Relaxed structures from a DFT study of these cases:
- atomic F on the Si-terminated TaSi2(10-12) surface; 1.0 F atoms/nm²
- subsurface interstitial F under the Si-terminated TaSi2(10-12) surface; 1.0 F atoms/nm²
- inward diffusion of F at the Si-terminated TaSi2(10-12) surface; 1.0 F atoms/nm²
- outward diffusion of F at the Si-terminated TaSi2(10-12) surface; 1.0 F atoms/nm²
- the transition state for diffusion of F into the Si-terminated TaSi2(10-12) surface; 1.0 F atoms/nm²

They can include metastable forms, forms that only their symmetry keeps from distorting, and reference structures, such as a clean host or a free molecule. Many lattices were held, and may come from another functional. Learned potentials proposed many of the starting structures, and made any amorphous part.

A slab (1 F, 52 Si and 24 Ta atoms), relaxed in rev-vdW-DF2 with the first 24 atoms held:
77
Lattice="9.6002 0 0 0 10.607 0 0 0 23.9" pbc="T T F"
Si 1.147 6.573 5.538
Si 5.947 6.573 5.538
Si 3.547 10.157 5.5
Si 8.347 10.157 5.5
Si 2.4 2.47 5.988
Si 7.2 2.47 5.988
Si 3.654 5.536 6.361
Si 8.454 5.536 6.361
Ta 1.2 9.047 6.38
Ta 6 9.047 6.38
Ta 0 1.433 6.81
Ta 4.8 1.433 6.81
Ta 1.2 4.425 7.24
Ta 6 4.425 7.24
Si 3.654 7.937 7.259
Si 8.454 7.937 7.259
Si 2.4 0.395 7.632
Si 7.2 0.395 7.632
Si 3.547 3.315 8.12
Si 8.347 3.315 8.12
Si 1.147 6.899 8.082
Si 5.947 6.899 8.082
Si 0 9.819 8.569
Si 4.8 9.819 8.569
Si 1.253 2.265 8.928
Si 6.051 2.263 8.928
Ta 3.595 5.787 8.984
Ta 8.375 5.795 8.99
Ta 2.388 8.768 9.404
Ta 7.188 8.765 9.422
Ta 3.601 1.167 9.821
Ta 8.399 1.161 9.816
Si 1.252 4.681 9.819
Si 6.038 4.668 9.828
Si 4.804 7.755 10.238
Si 9.592 7.764 10.212
Si 5.928 0.035 10.741
Si 1.136 0.063 10.708
Si 8.378 3.64 10.654
Si 3.529 3.661 10.687
Si 2.409 6.577 11.177
Si 7.159 6.583 11.213
Ta 1.189 2.548 11.549
Ta 6.022 2.519 11.549
Si 3.637 9.626 11.525
Si 8.459 9.661 11.536
Ta 4.807 5.511 12.014
Ta 9.596 5.58 11.959
Si 3.606 1.387 12.408
Si 8.437 1.454 12.415
Ta 1.187 8.522 12.41
Ta 5.972 8.548 12.449
Si 7.253 4.521 12.717
Si 2.327 4.534 12.778
Si 1.125 0.387 13.329
Si 3.634 7.423 13.265
Si 8.358 7.458 13.253
Si 5.939 0.353 13.367
Si 4.67 3.265 13.561
Si 9.581 3.253 13.818
Ta 3.481 9.885 14.083
Ta 8.396 9.949 14.099
Si 1.192 6.472 14.277
Ta 2.399 2.313 14.508
Ta 7.15 2.312 14.496
Si 6.046 4.961 14.797
F 5.985 8.053 14.758
Ta 3.493 5.241 14.927
Ta 8.519 5.308 14.881
Si 1.152 8.967 15.057
Si 0.059 1.317 15.391
Si 4.818 0.94 15.474
Si 1.129 4.343 15.731
Si 3.314 7.71 15.668
Si 8.684 7.755 15.675
Si 4.823 3.197 16.02
Si 5.965 6.964 16.159

A slab (1 F, 52 Si and 24 Ta atoms), relaxed in rev-vdW-DF2 with the first 24 atoms held:
77
Lattice="9.6002 0 0 0 10.607 0 0 0 23.9" pbc="T T F"
Si 1.147 6.573 5.538
Si 5.947 6.573 5.538
Si 3.547 10.157 5.5
Si 8.347 10.157 5.5
Si 2.4 2.47 5.988
Si 7.2 2.47 5.988
Si 3.654 5.536 6.361
Si 8.454 5.536 6.361
Ta 1.2 9.047 6.38
Ta 6 9.047 6.38
Ta 0 1.433 6.81
Ta 4.8 1.433 6.81
Ta 1.2 4.425 7.24
Ta 6 4.425 7.24
Si 3.654 7.937 7.259
Si 8.454 7.937 7.259
Si 2.4 0.395 7.632
Si 7.2 0.395 7.632
Si 3.547 3.315 8.12
Si 8.347 3.315 8.12
Si 1.147 6.899 8.082
Si 5.947 6.899 8.082
Si 0 9.819 8.569
Si 4.8 9.819 8.569
Si 1.249 2.263 8.93
Si 6.053 2.264 8.932
Ta 3.591 5.791 8.979
Ta 8.386 5.789 8.98
Ta 2.39 8.769 9.411
Ta 7.19 8.77 9.413
Ta 3.595 1.156 9.832
Ta 8.396 1.163 9.826
Si 1.242 4.673 9.827
Si 6.048 4.67 9.819
Si 4.806 7.754 10.245
Si 9.584 7.752 10.21
Si 5.937 0.05 10.716
Si 1.128 0.054 10.721
Si 3.542 3.646 10.687
Si 8.35 3.653 10.692
Si 2.382 6.569 11.156
Si 7.169 6.584 11.163
Ta 1.204 2.538 11.547
Ta 6.003 2.547 11.546
Si 3.641 9.639 11.554
Si 8.451 9.639 11.554
Ta 4.796 5.534 11.96
Ta 9.599 5.568 11.968
Si 3.661 1.442 12.427
Si 8.465 1.442 12.426
Ta 1.164 8.504 12.392
Ta 5.971 8.521 12.5
Si 2.375 4.513 12.79
Si 7.177 4.524 12.797
Si 5.973 0.41 13.25
Si 3.55 7.418 13.235
Si 1.182 0.352 13.334
Si 8.299 7.405 13.293
Si 0.004 3.273 13.803
Si 4.807 3.285 13.791
Ta 3.579 9.86 14.132
Ta 8.37 9.867 14.134
Si 5.984 6.376 14.249
Si 1.17 6.428 14.313
Ta 2.403 2.304 14.491
Ta 7.198 2.293 14.501
Ta 3.593 5.247 14.917
Ta 8.403 5.241 14.924
Si 1.179 8.841 15.021
Si 4.888 1.21 15.339
Si 0.09 1.254 15.334
Si 5.97 9.33 15.261
Si 3.5 7.688 15.632
Si 1.176 4.335 15.713
Si 5.962 4.338 15.714
Si 8.683 7.677 15.679
F 5.993 8.758 16.82

A slab (1 F, 52 Si and 24 Ta atoms), relaxed in rev-vdW-DF2 with the first 24 atoms held:
77
Lattice="9.6002 0 0 0 10.607 0 0 0 23.9" pbc="T T F"
Si 1.147 6.573 5.538
Si 5.947 6.573 5.538
Si 3.547 10.157 5.5
Si 8.347 10.157 5.5
Si 2.4 2.47 5.988
Si 7.2 2.47 5.988
Si 3.654 5.536 6.361
Si 8.454 5.536 6.361
Ta 1.2 9.047 6.38
Ta 6 9.047 6.38
Ta 0 1.433 6.81
Ta 4.8 1.433 6.81
Ta 1.2 4.425 7.24
Ta 6 4.425 7.24
Si 3.654 7.937 7.259
Si 8.454 7.937 7.259
Si 2.4 0.395 7.632
Si 7.2 0.395 7.632
Si 3.547 3.315 8.12
Si 8.347 3.315 8.12
Si 1.147 6.899 8.082
Si 5.947 6.899 8.082
Si 0 9.819 8.569
Si 4.8 9.819 8.569
Si 1.245 2.268 8.948
Si 6.054 2.262 8.927
Ta 3.603 5.783 8.977
Ta 8.393 5.783 8.978
Ta 2.388 8.785 9.417
Ta 7.184 8.777 9.405
Ta 3.593 1.158 9.837
Ta 8.385 1.153 9.828
Si 1.257 4.682 9.81
Si 6.041 4.672 9.827
Si 4.787 7.755 10.211
Si 9.596 7.755 10.208
Si 5.924 0.048 10.725
Si 1.131 0.079 10.709
Si 3.552 3.643 10.688
Si 8.37 3.638 10.706
Si 2.399 6.596 11.143
Si 7.176 6.564 11.152
Ta 5.986 2.536 11.546
Ta 1.19 2.566 11.615
Si 3.649 9.647 11.569
Si 8.432 9.604 11.551
Ta 0.011 5.615 11.9
Ta 4.802 5.567 11.973
Si 8.332 1.336 12.395
Ta 1.169 8.52 12.424
Ta 5.974 8.504 12.413
Si 3.66 1.447 12.454
Si 7.255 4.453 12.776
Si 2.419 4.589 12.757
Si 1.196 0.342 13.278
Si 3.528 7.431 13.286
Si 8.323 7.383 13.274
Si 5.964 0.353 13.369
F 0.339 3.092 13.574
Si 4.797 3.254 13.831
Ta 8.342 9.828 14.113
Si 1.158 6.376 14.228
Ta 3.572 9.886 14.162
Si 6.035 6.417 14.275
Ta 2.282 2.366 14.44
Ta 7.241 2.341 14.548
Ta 8.439 5.136 14.913
Ta 3.631 5.268 14.932
Si 1.175 8.908 15.116
Si 6.018 8.874 15.072
Si 0.123 0.924 15.411
Si 4.876 1.283 15.369
Si 5.967 4.418 15.726
Si 8.779 7.581 15.685
Si 3.93 7.706 15.696
Si 1.383 4.531 15.908
Si 9.296 3.006 16.435

A slab (1 F, 52 Si and 24 Ta atoms), relaxed in rev-vdW-DF2 with the first 24 atoms held:
77
Lattice="9.6002 0 0 0 10.607 0 0 0 23.9" pbc="T T F"
Si 1.147 6.573 5.538
Si 5.947 6.573 5.538
Si 3.547 10.157 5.5
Si 8.347 10.157 5.5
Si 2.4 2.47 5.988
Si 7.2 2.47 5.988
Si 3.654 5.536 6.361
Si 8.454 5.536 6.361
Ta 1.2 9.047 6.38
Ta 6 9.047 6.38
Ta 0 1.433 6.81
Ta 4.8 1.433 6.81
Ta 1.2 4.425 7.24
Ta 6 4.425 7.24
Si 3.654 7.937 7.259
Si 8.454 7.937 7.259
Si 2.4 0.395 7.632
Si 7.2 0.395 7.632
Si 3.547 3.315 8.12
Si 8.347 3.315 8.12
Si 1.147 6.899 8.082
Si 5.947 6.899 8.082
Si 0 9.819 8.569
Si 4.8 9.819 8.569
Si 6.053 2.264 8.933
Si 1.247 2.269 8.951
Ta 3.596 5.781 8.979
Ta 8.382 5.79 8.973
Ta 2.387 8.781 9.412
Ta 7.179 8.767 9.393
Ta 3.599 1.162 9.837
Ta 8.397 1.161 9.84
Si 1.251 4.685 9.817
Si 6.036 4.675 9.828
Si 0.003 7.743 10.201
Si 4.784 7.756 10.21
Si 5.935 0.047 10.724
Si 1.124 0.066 10.708
Si 3.517 3.65 10.709
Si 8.359 3.664 10.672
Si 7.165 6.57 11.147
Si 2.391 6.575 11.15
Si 8.446 9.558 11.521
Ta 6.005 2.547 11.565
Ta 1.188 2.556 11.588
Si 3.651 9.648 11.558
Ta 9.598 5.623 11.908
Ta 4.791 5.561 11.981
Si 8.289 1.259 12.386
Si 3.676 1.457 12.448
Ta 1.178 8.523 12.419
Ta 5.973 8.512 12.408
Si 2.313 4.52 12.843
Si 7.228 4.512 12.768
Si 1.222 0.371 13.255
F 9.314 2.759 13.262
Si 3.53 7.436 13.278
Si 8.32 7.396 13.277
Si 5.943 0.347 13.415
Si 4.796 3.288 13.816
Ta 8.356 9.847 14.092
Ta 3.571 9.889 14.143
Si 1.159 6.405 14.217
Si 6.036 6.42 14.274
Ta 2.389 2.298 14.536
Ta 7.231 2.364 14.519
Ta 8.43 5.171 14.919
Ta 3.648 5.298 14.916
Si 1.183 8.909 15.101
Si 6.042 8.889 15.069
Si 0.207 0.879 15.419
Si 4.831 1.349 15.372
Si 5.969 4.408 15.731
Si 8.784 7.605 15.696
Si 3.955 7.723 15.686
Si 1.377 4.5 15.782
Si 9.317 2.998 16.321
